Relaxed structures: Pnma Sb2S3(100) on R-3c LaAlO3(10-14)

2 cells of Sb2S3(100) on 2 of LaAlO3(10-14), with [010] along [20-2-1]; the film is strained by −1.6% and −4.6% in the plane and +2.9% along its normal. The learned potential PET-MAD placed the film on the substrate, for up to three pairs of terminations. DFT then relaxed up to 6 Å on each side of the interface, with the rest of the substrate held and the rest of the film rigid, and the same atoms of each slab alone.

The strained slab of Pnma Sb2S3(100) alone (48 S and 32 Sb atoms), relaxed in r2SCAN+rVV10:
80
Lattice="0 7.5583 0 -10.6992 0 0 0 0 35.84" pbc="T T F"
S -3.607 0.173 6.547
S -3.607 3.952 6.547
Sb -1.989 2.064 7.335
Sb -1.989 5.843 7.335
S -6.481 2.063 7.362
S -6.481 5.842 7.362
Sb -5.296 0.173 8.538
Sb -5.296 3.953 8.538
S -0.215 0.172 8.617
S -0.215 3.951 8.617
Sb -8.817 2.063 9.453
Sb -8.817 5.842 9.453
S -2.976 2.061 9.576
S -2.976 5.84 9.576
S -7.465 0.172 10.524
S -7.465 3.951 10.524
Sb -1.295 0.172 10.837
Sb -1.295 3.951 10.837
S -10.229 2.061 11.538
S -10.229 5.84 11.538
S -4.868 0.176 12.563
S -4.868 3.955 12.563
Sb -6.585 2.085 13.225
Sb -6.585 5.864 13.225
S -2.172 2.062 13.505
S -2.172 5.841 13.505
S -8.298 0.178 14.457
S -8.298 3.957 14.457
Sb -3.425 0.175 14.671
Sb -3.425 3.954 14.671
Sb -10.461 2.083 15.279
Sb -10.461 5.862 15.279
S -5.57 2.064 15.496
S -5.57 5.843 15.496
S -1.003 0.196 16.454
S -1.003 3.975 16.454
Sb -7.295 0.16 16.737
Sb -7.295 3.939 16.737
S -9.012 2.068 17.389
S -9.012 5.847 17.389
S -3.663 0.181 18.435
S -3.663 3.96 18.435
Sb -1.955 2.054 19.108
Sb -1.955 5.833 19.108
S -6.362 2.072 19.383
S -6.362 5.852 19.383
S -0.228 0.173 20.338
S -0.228 3.953 20.338
Sb -5.106 0.185 20.543
Sb -5.106 3.964 20.543
Sb -8.766 2.062 21.166
Sb -8.766 5.841 21.166
S -2.965 2.066 21.382
S -2.965 5.846 21.382
S -7.519 0.167 22.335
S -7.519 3.946 22.335
Sb -1.24 0.191 22.612
Sb -1.24 3.971 22.612
S -10.223 2.069 23.272
S -10.223 5.849 23.272
S -4.866 0.166 24.299
S -4.866 3.945 24.299
Sb -6.626 2.059 25.011
Sb -6.626 5.838 25.011
S -2.109 2.054 25.329
S -2.109 5.833 25.329
S -8.298 0.163 26.244
S -8.298 3.942 26.244
Sb -3.474 0.166 26.4
Sb -3.474 3.945 26.4
S -5.531 2.052 27.23
S -5.531 5.831 27.23
Sb -10.644 2.058 27.273
Sb -10.644 5.837 27.273
Sb -7.325 0.167 28.5
S -1.106 0.166 28.469
Sb -7.325 3.946 28.5
S -1.106 3.945 28.469
S -8.936 2.054 29.275
S -8.936 5.833 29.275

The interface (28 Al, 28 La, 84 O, 48 S and 32 Sb atoms), relaxed in r2SCAN+rVV10:
220
Lattice="0 7.5583 0 -10.6992 0 0 0 0 56" pbc="T T F"
O -9.023 3.75 6.767
O -3.673 3.75 6.767
O -7.03 7.53 6.77
O -1.681 7.53 6.77
O -10.662 1.844 7.741
La -8.033 1.843 7.717
O -5.313 1.844 7.741
La -2.683 1.843 7.717
La -8.016 5.625 7.717
O -5.384 5.625 7.739
La -2.667 5.625 7.717
O -0.035 5.625 7.739
Al -10.488 3.741 7.858
Al -5.138 3.741 7.858
Al -5.562 7.52 7.859
Al -0.212 7.52 7.859
O -6.793 3.704 8.868
O -1.443 3.704 8.868
O -9.258 7.483 8.873
O -3.909 7.483 8.873
O -6.54 0.001 9.369
O -1.19 0.001 9.369
O -9.511 3.781 9.367
O -4.161 3.781 9.367
O -8.101 1.855 10.445
O -2.752 1.855 10.445
O -7.946 5.633 10.446
O -2.597 5.633 10.446
La -10.692 1.851 10.472
La -5.343 1.851 10.472
Al -8.023 3.744 10.45
Al -2.673 3.744 10.45
La -5.358 5.63 10.472
La -0.008 5.63 10.472
Al -8.027 7.523 10.452
Al -2.677 7.523 10.452
O -6.571 3.674 11.664
O -1.222 3.674 11.664
O -9.477 7.453 11.666
O -4.128 7.453 11.666
O -6.819 0.045 11.932
O -1.47 0.045 11.932
O -9.23 3.824 11.933
O -3.88 3.824 11.933
O -10.549 1.861 13.126
La -8.024 1.861 13.126
O -5.199 1.861 13.126
La -2.675 1.861 13.126
Al -5.35 3.75 13.126
Al 0 3.75 13.126
La -8.024 5.64 13.126
O -5.5 5.64 13.126
La -2.675 5.64 13.126
O -0.15 5.64 13.126
Al -5.35 7.53 13.126
Al 0 7.53 13.126
O -6.762 3.647 14.386
O -1.413 3.647 14.386
O -9.287 7.427 14.386
O -3.937 7.427 14.386
O -6.612 0.081 14.536
O -1.262 0.081 14.536
O -9.437 3.861 14.536
O -4.087 3.861 14.536
O -8.175 1.868 15.796
La -5.35 1.868 15.796
O -2.825 1.868 15.796
La 0 1.868 15.796
Al -8.024 3.758 15.796
Al -2.675 3.758 15.796
O -7.874 5.647 15.796
La -5.35 5.647 15.796
O -2.524 5.647 15.796
La 0 5.647 15.796
Al -8.024 7.537 15.796
Al -2.675 7.537 15.796
O -6.612 3.655 17.056
O -1.262 3.655 17.056
O -9.437 7.434 17.056
O -4.087 7.434 17.056
O -6.762 0.089 17.206
O -1.413 0.089 17.206
O -9.287 3.868 17.206
O -3.937 3.868 17.206
O -10.549 1.875 18.466
La -8.024 1.875 18.466
O -5.199 1.875 18.466
La -2.675 1.875 18.466
Al -5.35 3.765 18.466
Al 0 3.765 18.466
La -8.024 5.654 18.466
O -5.5 5.654 18.466
La -2.675 5.654 18.466
O -0.15 5.654 18.466
Al -5.35 7.544 18.466
Al 0 7.544 18.466
O -6.819 3.689 19.667
O -1.466 3.688 19.672
O -9.233 7.467 19.667
O -3.876 7.47 19.666
O -6.567 0.063 19.935
O -1.218 0.062 19.942
O -9.481 3.842 19.936
O -4.131 3.84 19.947
La -5.33 1.884 21.145
La -0.009 1.887 21.125
Al -8.018 3.77 21.135
La -5.345 5.669 21.145
La -0.018 5.668 21.126
Al -8.021 7.547 21.128
O -8.105 1.882 21.154
O -2.75 1.882 21.168
Al -2.676 3.772 21.159
O -7.948 5.659 21.156
O -2.593 5.661 21.16
Al -2.679 7.549 21.165
O -1.186 3.736 22.245
O -9.492 7.516 22.247
O -4.185 7.51 22.23
O -6.542 3.738 22.255
O -6.798 0.025 22.715
O -1.43 0.027 22.732
O -9.257 3.804 22.71
O -3.896 3.817 22.756
Al -0.178 3.773 23.734
Al -10.496 7.547 23.743
O -10.645 1.883 23.842
La -8.056 1.853 23.799
O -5.321 1.891 23.835
Al -5.547 3.771 23.771
La -8.032 5.682 23.821
O -0.004 5.669 23.837
Al -5.14 7.554 23.776
La -2.653 1.917 23.934
La -2.639 5.65 23.934
O -5.413 5.67 23.853
O -3.574 7.549 24.75
O -7.109 3.727 24.817
O -1.578 3.771 24.866
O -9.036 7.53 24.856
S -5.564 0.195 26.523
S -5.072 3.963 26.556
Sb -6.837 2.267 27.209
S -2.317 1.96 27.332
S -2.322 5.814 27.322
Sb -7.092 6 27.406
Sb -3.544 3.891 28.504
Sb -3.417 0.111 28.573
S -8.642 0.158 28.601
S -8.779 3.942 28.694
S -5.91 2.108 29.532
Sb -0.05 2.078 29.508
Sb -10.693 5.796 29.504
S -5.922 5.769 29.558
S -1.522 0.152 30.498
S -1.337 3.92 30.611
Sb -7.465 3.895 30.787
Sb -7.604 0.133 30.884
S -9.331 1.968 31.561
S -9.333 5.878 31.589
S -4.036 0.141 32.576
S -4.036 3.92 32.576
Sb -2.319 2.05 33.238
Sb -2.319 5.829 33.238
S -6.732 2.027 33.519
S -6.732 5.806 33.519
S -0.606 0.143 34.471
S -0.606 3.922 34.471
Sb -5.479 0.14 34.685
Sb -5.479 3.919 34.685
Sb -9.142 2.048 35.293
Sb -9.142 5.827 35.293
S -3.334 2.029 35.509
S -3.334 5.808 35.509
S -7.901 0.161 36.468
S -7.901 3.94 36.468
Sb -1.609 0.125 36.751
Sb -1.609 3.904 36.751
S -10.591 2.033 37.403
S -10.591 5.812 37.403
S -5.241 0.146 38.449
S -5.241 3.925 38.449
Sb -6.949 2.019 39.121
Sb -6.949 5.798 39.121
S -2.542 2.037 39.397
S -2.542 5.816 39.397
S -8.676 0.138 40.352
S -8.676 3.918 40.352
Sb -3.799 0.15 40.557
Sb -3.799 3.929 40.557
Sb -0.138 2.027 41.179
Sb -0.138 5.806 41.179
S -5.939 2.031 41.396
S -5.939 5.811 41.396
S -1.385 0.132 42.349
S -1.385 3.911 42.349
Sb -7.664 0.156 42.626
Sb -7.664 3.936 42.626
S -9.38 2.034 43.286
S -9.38 5.814 43.286
S -4.039 0.131 44.313
S -4.039 3.91 44.313
Sb -2.278 2.023 45.025
Sb -2.278 5.803 45.025
S -6.795 2.019 45.342
S -6.795 5.798 45.342
S -0.606 0.128 46.257
S -0.606 3.907 46.257
Sb -5.43 0.131 46.413
Sb -5.43 3.91 46.413
S -3.373 2.017 47.244
S -3.373 5.796 47.244
Sb -8.96 2.023 47.286
Sb -8.96 5.802 47.286
S -7.798 0.131 48.482
Sb -1.579 0.132 48.514
S -7.798 3.91 48.482
Sb -1.579 3.911 48.514
S -10.667 2.019 49.288
S -10.667 5.798 49.288

The interface (28 Al, 28 La, 84 O, 48 S and 32 Sb atoms), relaxed in r2SCAN+rVV10:
220
Lattice="0 7.5583 0 -10.6992 0 0 0 0 56" pbc="T T F"
O -7.047 3.746 6.668
O -1.698 3.746 6.668
O -9.006 7.523 6.666
O -3.656 7.523 6.666
O -10.644 1.879 7.629
La -8.034 1.887 7.633
O -5.295 1.879 7.629
La -2.684 1.887 7.633
La -8.015 5.663 7.633
O -5.403 5.656 7.631
La -2.665 5.663 7.633
O -0.053 5.656 7.631
Al -5.57 3.759 7.753
Al -0.221 3.759 7.753
Al -10.479 7.539 7.753
Al -5.129 7.539 7.753
O -6.769 0.034 8.811
O -1.42 0.034 8.811
O -9.282 3.813 8.816
O -3.932 3.813 8.816
O -6.559 3.696 9.242
O -1.21 3.696 9.242
O -9.491 7.476 9.242
O -4.142 7.476 9.242
La -10.697 1.863 10.381
O -8.128 1.865 10.359
La -5.348 1.863 10.381
O -2.779 1.865 10.359
Al -8.01 3.753 10.365
Al -2.66 3.753 10.365
O -7.919 5.645 10.358
La -5.352 5.641 10.382
O -2.57 5.645 10.358
La -0.003 5.641 10.382
Al -8.039 7.532 10.364
Al -2.69 7.532 10.364
O -6.644 0.058 11.655
O -1.294 0.058 11.655
O -9.403 3.838 11.657
O -4.054 3.838 11.657
O -6.74 3.661 11.765
O -1.391 3.661 11.765
O -9.307 7.439 11.766
O -3.958 7.439 11.766
O -10.549 1.861 13.04
La -8.024 1.861 13.04
O -5.199 1.861 13.04
La -2.675 1.861 13.04
Al -5.35 3.75 13.04
Al 0 3.75 13.04
La -8.024 5.64 13.04
O -5.5 5.64 13.04
La -2.675 5.64 13.04
O -0.15 5.64 13.04
Al -5.35 7.53 13.04
Al 0 7.53 13.04
O -6.762 3.647 14.299
O -1.413 3.647 14.299
O -9.287 7.427 14.299
O -3.937 7.427 14.299
O -6.612 0.081 14.45
O -1.262 0.081 14.45
O -9.437 3.861 14.45
O -4.087 3.861 14.45
O -8.175 1.868 15.709
La -5.35 1.868 15.709
O -2.825 1.868 15.709
La 0 1.868 15.709
Al -8.024 3.758 15.709
Al -2.675 3.758 15.709
O -7.874 5.647 15.709
La -5.35 5.647 15.709
O -2.524 5.647 15.709
La 0 5.647 15.709
Al -8.024 7.537 15.709
Al -2.675 7.537 15.709
O -6.612 3.655 16.969
O -1.262 3.655 16.969
O -9.437 7.434 16.969
O -4.087 7.434 16.969
O -6.762 0.089 17.119
O -1.413 0.089 17.119
O -9.287 3.868 17.119
O -3.937 3.868 17.119
O -10.549 1.875 18.379
La -8.024 1.875 18.379
O -5.199 1.875 18.379
La -2.675 1.875 18.379
Al -5.35 3.765 18.379
Al 0 3.765 18.379
La -8.024 5.654 18.379
O -5.5 5.654 18.379
La -2.675 5.654 18.379
O -0.15 5.654 18.379
Al -5.35 7.544 18.379
Al 0 7.544 18.379
O -6.722 0.083 19.685
O -1.382 0.094 19.662
O -9.316 3.861 19.659
O -3.971 3.852 19.675
O -6.655 3.677 19.76
O -1.297 3.661 19.775
O -9.399 7.455 19.774
O -4.044 7.455 19.767
La -0.022 1.874 21.032
Al -8.042 3.767 21.031
O -2.538 5.643 21.041
La -0.019 5.651 21.034
O -8.131 1.869 21.071
La -5.326 1.883 21.062
O -2.792 1.871 21.097
Al -2.701 3.764 21.09
La -5.335 5.646 21.06
O -7.927 5.653 21.075
Al -7.996 7.543 21.063
Al -2.655 7.533 21.071
O -1.191 0.045 22.179
O -9.47 3.81 22.191
O -4.155 3.869 22.212
O -6.592 0.02 22.263
O -6.794 3.711 22.582
O -1.423 3.7 22.627
O -3.901 7.407 22.59
O -9.252 7.493 22.628
O -5.239 1.84 23.625
Al -0.167 7.538 23.639
La -8.064 1.963 23.695
Al -5.137 3.749 23.733
Al -10.51 3.774 23.651
La -8.02 5.614 23.727
O -0.024 5.641 23.719
Al -5.468 7.528 23.66
O -10.616 1.873 23.758
O -5.486 5.629 23.78
La -2.659 1.82 23.891
La -2.631 5.634 23.877
O -9.064 3.824 24.759
O -3.594 3.755 24.755
O -1.546 7.52 24.775
O -7.006 0.126 24.874
S -4.353 7.476 26.031
S -6.101 3.144 26.081
Sb -6.516 0.765 26.798
S -1.666 1.718 27.165
S -1.773 5.394 27.156
Sb -7.223 4.963 27.345
Sb -3.019 7.343 28.159
Sb -2.968 3.499 28.321
S -8.601 3.379 28.621
S -8.761 7.141 28.739
S -5.687 5.377 29.198
S -5.685 1.526 29.527
Sb -10.548 1.475 29.659
Sb -10.497 5.343 29.685
S -1.617 3.395 30.442
S -1.295 7.247 30.595
Sb -6.994 7.315 30.566
Sb -7.476 3.456 30.927
S -9.035 1.572 31.638
S -9.237 5.159 31.756
S -3.921 3.385 32.685
S -3.921 7.164 32.685
Sb -2.203 1.477 33.347
Sb -2.203 5.256 33.347
S -6.616 1.499 33.627
S -6.616 5.279 33.627
S -0.49 3.383 34.579
S -0.49 7.162 34.579
Sb -5.363 3.386 34.793
Sb -5.363 7.166 34.793
Sb -9.026 1.478 35.402
Sb -9.026 5.258 35.402
S -3.218 1.498 35.618
S -3.218 5.277 35.618
S -7.786 3.365 36.576
S -7.786 7.144 36.576
Sb -1.493 3.402 36.859
Sb -1.493 7.181 36.859
S -10.475 1.494 37.511
S -10.475 5.273 37.511
S -5.125 3.38 38.558
S -5.125 7.16 38.558
Sb -6.834 1.508 39.23
Sb -6.834 5.287 39.23
S -2.426 1.489 39.506
S -2.426 5.268 39.506
S -8.56 3.388 40.461
S -8.56 7.167 40.461
Sb -3.683 3.377 40.665
Sb -3.683 7.156 40.665
Sb -0.022 1.5 41.288
Sb -0.022 5.279 41.288
S -5.824 1.495 41.504
S -5.824 5.274 41.504
S -1.27 3.395 42.457
S -1.27 7.174 42.457
Sb -7.549 3.37 42.735
Sb -7.549 7.149 42.735
S -9.264 1.492 43.394
S -9.264 5.271 43.394
S -3.923 3.395 44.422
S -3.923 7.175 44.422
Sb -2.163 1.503 45.134
Sb -2.163 5.282 45.134
S -6.679 1.508 45.451
S -6.679 5.287 45.451
S -0.49 3.398 46.366
S -0.49 7.177 46.366
Sb -5.315 3.395 46.522
Sb -5.315 7.175 46.522
Sb -8.844 1.504 47.395
S -3.257 1.51 47.352
Sb -8.844 5.283 47.395
S -3.257 5.289 47.352
S -7.682 3.396 48.591
Sb -1.463 3.395 48.623
S -7.682 7.175 48.591
Sb -1.463 7.174 48.623
S -10.551 1.508 49.397
S -10.551 5.287 49.397
